Relaxed structures from a DFT study of Bi on Ta's site in Ta (Im-3m)

They can include metastable forms and reference structures, such as a clean host or a free molecule. Learned potentials proposed many of the starting structures, and made any amorphous part.

A periodic cell (BiTa215), relaxed in r2SCAN:
216
Lattice="-9.9163 9.9163 9.9163 9.9163 -9.9163 9.9163 9.9163 9.9163 -9.9163" pbc="T T T"
Ta 8.198 8.198 -8.198
Ta 6.587 6.587 -6.587
Ta 9.916 6.604 -6.604
Ta 6.604 9.916 -6.604
Ta 4.958 4.958 -4.958
Ta 8.269 4.954 -4.954
Ta 11.563 4.954 -4.954
Ta 4.954 8.269 -4.954
Ta 8.266 8.266 -4.96
Ta 4.954 11.563 -4.954
Ta 3.33 3.33 -3.33
Ta 6.611 3.3 -3.3
Ta 9.916 3.303 -3.303
Ta 13.222 3.3 -3.3
Ta 3.3 6.611 -3.3
Ta 6.616 6.616 -3.305
Ta 9.916 6.61 -3.303
Ta 3.303 9.916 -3.303
Ta 6.61 9.916 -3.303
Ta 3.3 13.222 -3.3
Ta 1.718 1.718 -1.718
Ta 4.956 1.65 -1.65
Ta 8.262 1.652 -1.652
Ta 11.571 1.652 -1.652
Ta 14.876 1.65 -1.65
Ta 1.65 4.956 -1.65
Ta 8.266 4.958 -1.651
Ta 11.567 4.958 -1.651
Ta 1.652 8.262 -1.652
Ta 4.958 8.266 -1.651
Ta 8.264 8.264 -1.655
Ta 1.652 11.571 -1.652
Ta 4.958 11.567 -1.651
Ta 1.65 14.876 -1.65
Ta 4.962 4.962 -1.647
Bi 0 0 0
Ta 3.327 0 0
Ta 6.625 0 0
Ta 9.916 0 0
Ta 13.208 0 0
Ta 16.506 0 0
Ta 0 3.327 0
Ta 3.312 3.312 0
Ta 6.613 3.306 0
Ta 9.916 3.305 0
Ta 13.22 3.306 0
Ta 0 6.625 0
Ta 3.306 6.613 0
Ta 6.614 6.614 0
Ta 9.916 6.612 0
Ta 0 9.916 0
Ta 3.305 9.916 0
Ta 6.612 9.916 0
Ta 0 13.208 0
Ta 3.306 13.22 0
Ta 0 16.506 0
Ta 4.962 4.962 1.647
Ta 1.718 -1.718 1.718
Ta 4.956 -1.65 1.65
Ta 8.262 -1.652 1.652
Ta 11.571 -1.652 1.652
Ta 14.876 -1.65 1.65
Ta -1.718 1.718 1.718
Ta 1.718 1.718 1.718
Ta 4.956 1.65 1.65
Ta 8.262 1.652 1.652
Ta 11.571 1.652 1.652
Ta 14.876 1.65 1.65
Ta -1.65 4.956 1.65
Ta 1.65 4.956 1.65
Ta 8.266 4.958 1.651
Ta 11.567 4.958 1.651
Ta -1.652 8.262 1.652
Ta 1.652 8.262 1.652
Ta 4.958 8.266 1.651
Ta 8.264 8.264 1.655
Ta -1.652 11.571 1.652
Ta 1.652 11.571 1.652
Ta 4.958 11.567 1.651
Ta -1.65 14.876 1.65
Ta 1.65 14.876 1.65
Ta 3.33 -3.33 3.33
Ta 6.611 -3.3 3.3
Ta 9.916 -3.303 3.303
Ta 13.222 -3.3 3.3
Ta 0 0 3.327
Ta 3.312 0 3.312
Ta 6.613 0 3.306
Ta 9.916 0 3.305
Ta 13.22 0 3.306
Ta -3.33 3.33 3.33
Ta 0 3.312 3.312
Ta 3.33 3.33 3.33
Ta 6.611 3.3 3.3
Ta 9.916 3.303 3.303
Ta 13.222 3.3 3.3
Ta -3.3 6.611 3.3
Ta 0 6.613 3.306
Ta 3.3 6.611 3.3
Ta 6.616 6.616 3.305
Ta 9.916 6.61 3.303
Ta -3.303 9.916 3.303
Ta 0 9.916 3.305
Ta 3.303 9.916 3.303
Ta 6.61 9.916 3.303
Ta -3.3 13.222 3.3
Ta 0 13.22 3.306
Ta 3.3 13.222 3.3
Ta 4.958 -4.958 4.958
Ta 8.269 -4.954 4.954
Ta 11.563 -4.954 4.954
Ta 1.65 -1.65 4.956
Ta 8.266 -1.651 4.958
Ta 11.567 -1.651 4.958
Ta 4.962 -1.647 4.962
Ta 4.962 1.647 4.962
Ta -1.65 1.65 4.956
Ta 1.65 1.65 4.956
Ta 8.266 1.651 4.958
Ta 11.567 1.651 4.958
Ta -4.958 4.958 4.958
Ta -1.647 4.962 4.962
Ta 1.647 4.962 4.962
Ta 4.958 4.958 4.958
Ta 8.269 4.954 4.954
Ta 11.563 4.954 4.954
Ta -4.954 8.269 4.954
Ta -1.651 8.266 4.958
Ta 1.651 8.266 4.958
Ta 4.954 8.269 4.954
Ta 8.266 8.266 4.96
Ta -4.954 11.563 4.954
Ta -1.651 11.567 4.958
Ta 1.651 11.567 4.958
Ta 4.954 11.563 4.954
Ta 6.587 -6.587 6.587
Ta 9.916 -6.604 6.604
Ta 3.3 -3.3 6.611
Ta 6.616 -3.305 6.616
Ta 9.916 -3.303 6.61
Ta 0 0 6.625
Ta 3.306 0 6.613
Ta 6.614 0 6.614
Ta 9.916 0 6.612
Ta -3.3 3.3 6.611
Ta 0 3.306 6.613
Ta 3.3 3.3 6.611
Ta 6.616 3.305 6.616
Ta 9.916 3.303 6.61
Ta -6.587 6.587 6.587
Ta -3.305 6.616 6.616
Ta 0 6.614 6.614
Ta 3.305 6.616 6.616
Ta 6.587 6.587 6.587
Ta 9.916 6.604 6.604
Ta -6.604 9.916 6.604
Ta -3.303 9.916 6.61
Ta 0 9.916 6.612
Ta 3.303 9.916 6.61
Ta 6.604 9.916 6.604
Ta 8.198 -8.198 8.198
Ta -8.198 8.198 8.198
Ta 8.198 8.198 8.198
Ta 4.954 -4.954 8.269
Ta 8.266 -4.96 8.266
Ta 1.652 -1.652 8.262
Ta 4.958 -1.651 8.266
Ta 8.264 -1.655 8.264
Ta -1.652 1.652 8.262
Ta 1.652 1.652 8.262
Ta 4.958 1.651 8.266
Ta 8.264 1.655 8.264
Ta -4.954 4.954 8.269
Ta -1.651 4.958 8.266
Ta 1.651 4.958 8.266
Ta 4.954 4.954 8.269
Ta 8.266 4.96 8.266
Ta -4.96 8.266 8.266
Ta -1.655 8.264 8.264
Ta 1.655 8.264 8.264
Ta 4.96 8.266 8.266
Ta 6.604 -6.604 9.916
Ta 3.303 -3.303 9.916
Ta 6.61 -3.303 9.916
Ta 0 0 9.916
Ta 3.305 0 9.916
Ta 6.612 0 9.916
Ta -3.303 3.303 9.916
Ta 0 3.305 9.916
Ta 3.303 3.303 9.916
Ta 6.61 3.303 9.916
Ta -6.604 6.604 9.916
Ta -3.303 6.61 9.916
Ta 0 6.612 9.916
Ta 3.303 6.61 9.916
Ta 6.604 6.604 9.916
Ta 4.954 -4.954 11.563
Ta 1.652 -1.652 11.571
Ta 4.958 -1.651 11.567
Ta -1.652 1.652 11.571
Ta 1.652 1.652 11.571
Ta 4.958 1.651 11.567
Ta -4.954 4.954 11.563
Ta -1.651 4.958 11.567
Ta 1.651 4.958 11.567
Ta 4.954 4.954 11.563
Ta 3.3 -3.3 13.222
Ta 0 0 13.208
Ta 3.306 0 13.22
Ta -3.3 3.3 13.222
Ta 0 3.306 13.22
Ta 3.3 3.3 13.222
Ta 1.65 -1.65 14.876
Ta -1.65 1.65 14.876
Ta 1.65 1.65 14.876
Ta 0 0 16.506
